Relaxed surfaces of Ga2SeS2 (Cmc21)

Miller indices refer to the conventional cell with roughly a = 3.7 Å, b = 19.0 Å, c = 6.0 Å. A slab's termination, or an adsorbate's site, needn't be the most stable one. Unless it was free, the lattice is the bulk crystal's, which may come from another functional.

A (010) slab (8 Ga, 8 S and 4 Se atoms), relaxed in r2SCAN+rVV10:
20
Lattice="3.7027 0 0 0 6.0749 0 0 0 30.0535" pbc="T T F"
S 0 3.936 6.982
Se 1.851 0.669 7.554
Ga 1.851 2.987 7.944
Ga 0 5.638 8.821
S 1.851 4.183 9.916
S 0 1.138 10.733
Ga 1.851 2.6 11.816
Ga 0 6.028 12.715
Se 0 3.705 13.083
S 1.851 0.912 13.667
S 1.851 3.95 16.387
Se 0 0.668 16.971
Ga 0 2.99 17.339
Ga 1.851 5.638 18.237
S 0 4.175 19.321
S 1.851 1.145 20.138
Ga 0 2.6 21.232
Ga 1.851 6.024 22.109
Se 1.851 3.707 22.499
S 0 0.898 23.071
